Relaxed structures: amorphous Zr59Hf41 oxide

A learned potential made each cell by melting and quenching, and DFT then relaxed it at 0 K.

A cell of the glass, with its volume free (Hf14O68Zr20), relaxed in r2SCAN+rVV10:
102
Lattice="10.8952 0 0 0 10.8952 0 0 0 10.8952" pbc="T T T"
O 9.553 5.716 0.025
O 7.4 7.12 0.315
O 8.784 3.194 0.455
O 2.388 10.01 0.453
O 3.995 4.137 0.611
Zr 0.319 6.457 0.572
O 3.005 1.915 0.71
O 2.634 7.052 0.73
O 0.648 2.728 0.881
Zr 7.9 5.04 0.939
O 8.251 9.703 1.012
O 5.197 7.898 1.103
O 10.804 0.436 1.321
Hf 4.405 5.974 1.254
O 5.899 2.078 1.573
Zr 2.284 3.646 1.663
Zr 3.836 9.439 1.661
Zr 9.902 2.303 1.941
O 6.141 5.385 1.975
O 0.3 7.999 2.017
Hf 7.236 8.263 2.095
O 0.842 5.28 2.17
Zr 10.176 9.717 2.357
O 3.905 0.249 2.574
O 8.12 3.797 2.767
O 3.321 5.349 2.836
O 8.205 6.548 2.84
O 8.709 0.913 3.037
O 3.155 8.249 3.09
Zr 6.878 2.124 3.236
O 5.772 9.057 3.231
Zr 1.793 6.761 3.31
O 2.647 2.709 3.389
O 8.721 8.852 3.447
O 10.691 2.53 3.797
Hf 6.982 5.258 3.914
O 5.726 3.704 4.154
O 0.024 10.26 4.167
Hf 3.769 1.033 4.343
O 5.315 6.326 4.273
O 5.809 1.006 4.566
O 0.28 7.163 4.685
Zr 9.1 7.352 4.824
Hf 4.809 8.262 4.816
Zr 4.03 4.761 4.914
O 1.828 4.96 4.884
Zr 9.682 0.79 5.008
O 3.478 9.968 5.011
Zr 1.346 2.971 5.132
O 1.814 1.016 5.221
O 8.063 2.366 5.244
O 8.545 5.313 5.272
O 3.033 7.024 5.281
O 7.14 7.708 5.33
O 3.619 2.79 5.664
O 8.118 10.494 5.792
Zr 1.715 10.048 5.983
O 10.523 2.287 6.32
Hf 1.342 6.43 6.337
Zr 6.864 1.021 6.433
Zr 9.017 3.793 6.611
O 5.342 9.061 6.622
O 4.8 5.181 6.688
O 9.368 8.051 6.735
O 10.64 10.664 6.89
O 10.729 5.144 6.983
O 4.956 1.098 7.081
O 1.235 8.336 7.116
Hf 7.384 8.679 7.085
O 1.86 3.398 7.151
O 2.692 10.875 7.515
O 8.384 1.781 7.654
Hf 3.313 2.089 7.751
O 7.372 4.104 7.791
O 2.223 5.863 8.053
O 6.771 10.469 8.089
O 6.621 7.053 8.24
Hf 10.441 1.274 8.299
Hf 5.671 5.044 8.404
Zr 10.548 8.934 8.387
Zr 4.651 10.31 8.388
O 9.893 3.414 8.671
Zr 0.863 4.24 8.682
O 4.46 3.401 8.85
O 3.948 8.493 9.039
O 8.59 9.098 9.015
O 1.299 2.098 9.128
O 0.355 10.56 9.385
O 3.9 0.959 9.506
Hf 8.005 2.865 9.506
Zr 2.634 7.117 9.57
O 0.608 7.683 9.718
O 9.172 1.071 9.9
O 6.589 1.513 9.944
O 4.645 6.164 9.95
Zr 5.962 7.793 10.012
Hf 7.696 10.607 10.097
O 6.7 4.32 10.27
O 5.781 9.808 10.314
O 1.494 5.105 10.384
Hf 4.813 2.388 10.76
Hf 1.465 0.807 10.884

A cell of the glass, with its volume free (Hf14O68Zr20), relaxed in r2SCAN+rVV10:
102
Lattice="10.8217 0 0 0 10.8217 0 0 0 10.8217" pbc="T T T"
O 4.322 5.601 0.231
O 6.307 0.495 0.329
O 3.101 1.852 0.325
O 5.349 3.073 0.383
O 7.117 5.435 0.553
O 9.932 7.441 0.635
O 9.137 10.492 0.697
O 9.809 4.772 1.037
O 7.303 7.826 0.969
O 1.335 9.221 0.959
O 4.122 10.293 1.041
O 1.584 6.378 1.162
O 7.868 2.612 1.298
Hf 4.734 1.41 1.497
O 0.684 1.913 1.542
Zr 10.812 10.717 1.679
Zr 6.432 4.048 1.858
Zr 8.623 6.369 1.898
O 3.014 3.905 1.995
Hf 3.394 5.884 2.058
O 3.416 7.926 2.07
Hf 9.556 3.06 2.394
Zr 1.209 7.882 2.584
O 9.541 0.984 2.821
O 5.297 5.621 2.814
O 5.496 2.668 3.045
O 8.145 4.592 2.996
Zr 3.896 9.642 2.981
O 3.323 1.17 3.146
O 10.525 9.282 3.113
Zr 1.893 2.721 3.168
O 10.402 6.711 3.245
O 0.188 4.078 3.344
O 5.561 0.039 3.388
O 2.245 6.368 3.738
O 7.811 7.061 3.743
O 2.176 9.388 4.008
O 5.085 8.412 4.082
O 8.861 2.679 4.348
O 8.259 9.736 4.445
O 0.661 1.549 4.615
Zr 5.809 6.553 4.563
Hf 9.453 8.063 4.623
Zr 9.286 0.705 4.817
Zr 5.011 1.655 4.764
Hf 0.799 5.477 4.793
O 2.057 3.864 4.905
Hf 6.338 9.738 5.097
O 7.007 1.035 5.325
Zr 8.57 4.382 5.275
O 6.53 4.733 5.257
O 0.573 7.747 5.516
O 9.718 5.997 5.613
O 3.354 2.119 5.884
O 4.638 10.724 5.895
O 6.578 7.777 5.969
Hf 1.655 9.404 5.964
O 10.495 10.248 5.967
Hf 1.326 2.429 6.231
O 4.557 5.937 6.237
O 10.45 3.678 6.326
O 9.121 8.115 6.64
O 1.486 5.761 6.814
O 9.106 1.379 6.946
O 5.582 2.522 6.929
O 1.82 0.389 6.976
O 2.953 8.3 7.037
O 7.024 9.956 7.054
O 7.931 4.209 7.223
Zr 5.839 4.582 7.241
Hf 7.086 1.123 7.425
Zr 3.778 0.982 7.619
Zr 10.626 7.012 7.571
Zr 3.122 6.433 7.654
Zr 7.435 8.099 7.73
Hf 10.461 0.069 7.996
O 0.571 9.015 8.088
O 0.415 2.068 8.172
Zr 9.52 3.337 8.268
O 4.191 4.753 8.549
O 6.404 6.322 8.507
O 5.514 0.523 8.638
O 2.903 2.421 8.755
O 10.208 5.213 8.75
O 7.663 2.371 8.974
O 9.065 7.614 8.991
O 3.248 10.358 9.115
O 8.731 10.574 9.064
O 1.468 6.972 9.201
O 6.652 8.753 9.601
Zr 1.955 8.971 9.79
O 0.699 0.027 9.936
O 4.124 8.081 9.94
Hf 5.034 9.987 10.064
Hf 1.227 2.001 10.163
O 9.931 2.38 10.226
Hf 3.648 3.747 10.292
O 1.592 4.071 10.372
Zr 5.884 6.806 10.411
Hf 8.117 1.318 10.606
Zr 0.29 5.644 10.637
Zr 8.613 8.772 10.569

A cell of the glass, with its volume free (Hf14O68Zr20), relaxed in r2SCAN+rVV10:
102
Lattice="10.7466 0 0 0 10.7466 0 0 0 10.7466" pbc="T T T"
O 6.671 2.284 0.017
O 0.954 3.785 0.044
O 7.494 7.238 0.034
Hf 2.278 2.084 0.114
O 3.483 3.876 0.307
O 2.403 6.221 0.309
Zr 6.039 8.627 0.489
Zr 10.692 10.717 0.715
O 4.251 1.478 0.836
O 8.583 4.618 0.773
O 2.02 0.261 1.068
Zr 5.383 3.393 1.097
O 9.323 1.568 1.218
O 10.157 8.826 1.171
Zr 7.354 0.97 1.567
Zr 1.907 4.718 1.671
O 3.08 8.714 1.842
O 5.772 5.213 1.937
Zr 7.735 6.045 1.873
O 1.72 2.63 2.181
O 5.468 10.09 2.153
Hf 3.59 0.116 2.295
O 6.686 7.866 2.3
O 6.287 2.317 2.526
O 10.673 4.346 2.748
O 0.023 0.175 2.763
Zr 10.472 2.205 2.914
O 9.341 6.926 2.898
O 3.591 4.21 2.97
O 8.133 10.374 2.968
O 1.726 6.212 3.092
Hf 9.725 9.015 3.186
Hf 2.734 7.876 3.761
O 3.504 1.401 3.857
O 8.618 2.16 3.885
Hf 5.155 5.21 3.893
O 7.264 5.172 3.888
O 4.662 7.16 3.895
O 0.838 8.541 3.943
Zr 5.891 8.936 3.863
Zr 10.663 5.868 4.058
O 3.737 9.685 4.156
Hf 2.693 3.157 4.539
O 0.791 2.321 4.735
O 7.683 8.748 4.785
O 6.114 0.255 4.906
Hf 8.244 0.31 5.044
O 5.556 3.503 4.966
Hf 7.607 3.554 5.088
O 9.967 10.018 5.082
O 1.172 4.669 5.455
O 10.005 7.22 5.533
Zr 4.234 0.387 5.636
O 9.319 4.626 5.565
O 3.643 4.948 5.56
O 2.271 7.457 5.751
O 5.282 8.649 6.052
Hf 0.565 8.753 6.118
O 3.498 2.275 6.226
O 8.837 1.976 6.287
Zr 10.625 3.103 6.421
O 7.381 6.472 6.734
Hf 7.241 8.48 6.759
O 2.526 9.876 6.84
O 8.086 10.283 6.937
O 6.864 3.674 7.005
Hf 4.77 3.848 6.956
Zr 1.964 5.844 7.057
Zr 9.4 6.117 7.19
O 0.452 1.523 7.447
O 4.861 0.002 7.585
O 0.455 7.278 7.679
O 0.127 4.679 7.81
Hf 4.231 8.748 7.785
O 10.621 9.789 7.768
O 5.144 5.676 7.968
O 2.927 4.476 8.16
Zr 9.122 0.73 8.3
O 8.645 7.8 8.265
Zr 1.581 0.199 8.414
O 6.096 8.334 8.525
O 7.162 1.218 8.561
O 3.036 7.243 8.582
O 5.102 2.759 8.67
O 8.325 5.078 8.751
O 9.197 2.724 9.049
Hf 7.19 3.225 8.977
Zr 6.799 6.407 8.973
O 3.097 1.257 9.205
Zr 5.244 0.824 9.437
Zr 10.156 8.311 9.535
Zr 3.925 5.411 9.698
O 4.15 9.542 9.841
O 1.278 9.256 9.891
O 9.277 10.222 9.919
O 0.618 1.22 9.959
Zr 9.972 4.459 10.06
O 5.985 4.734 10.123
O 10.355 6.419 10.105
O 4.764 7.153 10.588
Hf 2.824 8.168 10.669
O 6.618 10.473 10.719

A cell of the glass, with its volume free (Hf14O68Zr20), relaxed in r2SCAN+rVV10:
102
Lattice="10.9567 0 0 0 10.9567 0 0 0 10.9567" pbc="T T T"
Zr 0.741 8.553 0.047
Hf 6.407 1.08 0.176
Zr 9.723 2.462 0.151
O 0.769 3.413 0.163
Hf 7.869 5.917 0.435
Hf 3.148 10.496 0.351
O 10.094 0.471 0.46
Hf 0 5.222 0.892
Zr 5.845 8.745 0.899
O 7.893 2.219 0.956
O 4.14 3.251 1.04
O 7.355 10.309 1.103
O 2.578 1.279 1.306
O 6.092 6.793 1.298
O 10.054 8.916 1.274
Zr 4.902 5.192 1.585
O 6.97 4.542 1.678
O 9.425 6.41 1.701
O 1.605 9.708 1.686
O 9.896 3.574 2.003
O 5.642 1.039 2.101
O 4.259 9.335 2.065
O 3.466 6.366 2.242
Zr 10.87 10.785 2.349
O 1.027 5.086 2.602
Zr 3.838 2.053 2.831
Hf 8.075 3.396 2.994
Zr 9.077 7.935 3.048
O 0.115 1.554 3.122
O 7.103 8.69 3.133
Zr 7.068 10.907 3.239
O 4.604 4.211 3.392
O 9.292 10.108 3.525
Zr 2.749 9.164 3.574
O 8.041 1.552 3.68
O 2.385 3.174 3.696
O 3.306 0.233 3.828
Hf 0.292 3.433 3.755
Zr 2.76 5.355 3.804
O 0.929 9.971 4.129
O 9.446 4.199 4.328
O 8.093 6.623 4.338
O 5.143 1.831 4.535
O 10.448 7.819 4.501
O 6.956 4.068 4.667
O 2.312 7.266 4.703
O 5.034 7.007 4.808
O 6.17 10.276 5.048
O 1.122 4.964 5.14
Hf 6.732 7.885 5.134
Hf 5.152 3.651 5.356
O 3.609 9.253 5.44
Zr 10.364 9.765 5.47
Hf 4.331 0.197 5.562
O 0.471 2.746 5.751
O 3.68 5.012 5.762
Hf 8.391 5.095 5.856
O 8.41 9.136 5.858
Zr 0.513 6.723 6.039
Zr 3.764 7.266 6.349
O 3.544 2.459 6.41
Zr 2.007 3.909 6.794
O 9.948 5.86 6.802
O 7.168 6.467 6.782
O 0.57 8.646 6.763
O 0.187 0.156 6.945
O 8.659 3.361 6.95
O 8.548 0.786 7
O 5.781 8.576 7.031
Zr 7.231 10.213 7.115
O 3.21 0.125 7.348
O 5.814 0.828 7.3
Zr 10.416 2.072 7.301
O 5.906 3.549 7.323
O 1.993 5.993 7.39
Zr 1.634 9.956 7.955
Zr 7.5 2.182 8.114
O 4.713 6.258 8.056
O 2.927 8.343 8.078
Hf 4.21 1.723 8.198
O 1.024 2.873 8.259
Hf 6.647 7.42 8.566
O 7.896 9.003 8.562
O 3.454 3.551 8.831
Hf 5.263 4.56 9.007
O 9.307 2.311 9.15
O 10.429 9.034 9.543
O 7.581 0.396 9.574
O 5.869 2.492 9.619
O 6.918 5.552 9.573
Hf 3.362 7.077 9.623
O 3.281 1.156 9.864
O 5.214 7.919 9.949
O 1.619 10.234 9.935
Zr 8.789 9.74 10.411
O 4.121 5.371 10.547
Zr 2.633 2.836 10.74
O 9.326 4.682 10.713
O 1.054 6.558 10.737
O 7.78 7.926 10.784
O 5.089 10.464 10.75
O 2.892 8.419 10.931

A cell of the glass, with its volume free (Hf13O66Zr20), relaxed in r2SCAN+rVV10:
99
Lattice="10.5666 0 0 0 10.5666 0 0 0 10.5666" pbc="T T T"
O 3.964 1.792 0.036
O 4.436 5.458 0.079
O 2.759 7.641 0.063
Hf 2.317 5.681 0.219
Zr 10.254 1.306 0.273
O 7.243 7.226 0.291
O 8.872 3.092 0.54
O 8.488 9.437 0.532
O 0.278 5.758 0.712
Hf 6.241 5.665 0.895
Hf 4.832 0.133 0.986
O 0.773 2.911 0.989
Hf 9.266 7.273 0.963
O 6.697 0.999 1.098
Zr 1.902 9.244 1.153
O 8.273 5.456 1.505
O 1.287 0.597 1.901
Zr 7.198 2.763 1.867
Hf 10.03 4.27 1.88
O 2.689 4.473 1.981
O 9.23 1.08 2.131
O 0.388 8.225 2.075
O 3.669 9.319 2.098
Zr 7.966 9.985 2.309
Zr 2.358 2.469 2.352
O 5.648 4.017 2.361
O 4.124 1.406 2.644
O 8.277 7.906 2.685
O 5.918 6.427 2.789
O 5.985 9.841 2.803
O 10.013 5.908 3.211
O 8.401 3.872 3.342
O 3.403 6.881 3.294
O 0.517 2.973 3.409
Hf 4.161 5.056 3.364
Zr 4.862 8.199 3.562
O 7.038 1.779 3.67
Hf 10.472 0.822 3.771
Zr 7.901 6.142 3.787
Zr 0.162 7.626 4.109
O 9.382 9.708 4.101
Zr 5.273 0.878 4.265
O 3.023 3.455 4.293
O 1.667 0.596 4.59
O 4.258 9.585 4.843
O 1.277 6.051 4.961
O 6.434 7.732 5.018
Zr 0.926 4.052 5.115
O 9.45 1.651 5.242
Hf 7.889 3.067 5.221
O 9.05 7.251 5.21
O 4.723 5.168 5.286
O 1.566 8.475 5.385
O 6.684 0.033 5.547
O 7.326 5.187 5.597
O 9.637 4.45 5.707
O 3.98 1.293 5.82
O 5.931 2.606 5.814
Zr 7.865 9 5.975
Zr 2.634 10.113 5.974
Hf 4.041 3.428 6.211
O 0.839 2.721 6.68
O 2.329 4.624 6.665
Zr 2.098 6.752 6.79
Zr 5.84 6.178 6.944
O 4.048 7.327 6.965
Hf 9.007 5.784 7.11
O 9.515 9.836 7.104
O 8.231 2.519 7.164
Zr 5.775 0.852 7.321
Zr 9.997 1.349 7.33
O 0.048 7.062 7.297
O 7.722 7.474 7.388
O 1.298 0.169 7.477
O 4.846 4.578 7.788
O 4.057 10.278 7.843
O 6.961 9.893 7.855
O 3.489 2.441 8.012
O 2.14 8.472 8.066
O 7.428 5.064 8.213
Zr 1.285 3.924 8.382
Hf 0.186 8.836 8.363
O 9.861 4.364 8.505
O 6.154 2.209 8.729
O 1.855 5.902 8.785
O 5.689 7.274 8.795
Zr 2.585 0.905 9.007
Zr 4.023 8.408 9.017
Hf 7.981 3.283 9.075
O 9.027 1.373 9.194
O 0.861 1.998 9.152
Hf 7.311 8.495 9.317
O 9.423 7.807 9.526
Zr 4.615 3.531 9.573
O 2.595 3.858 9.939
O 0.633 10.03 10.087
O 5.614 9.389 10.184
O 3.212 10.054 10.282
O 6.521 3.838 10.546
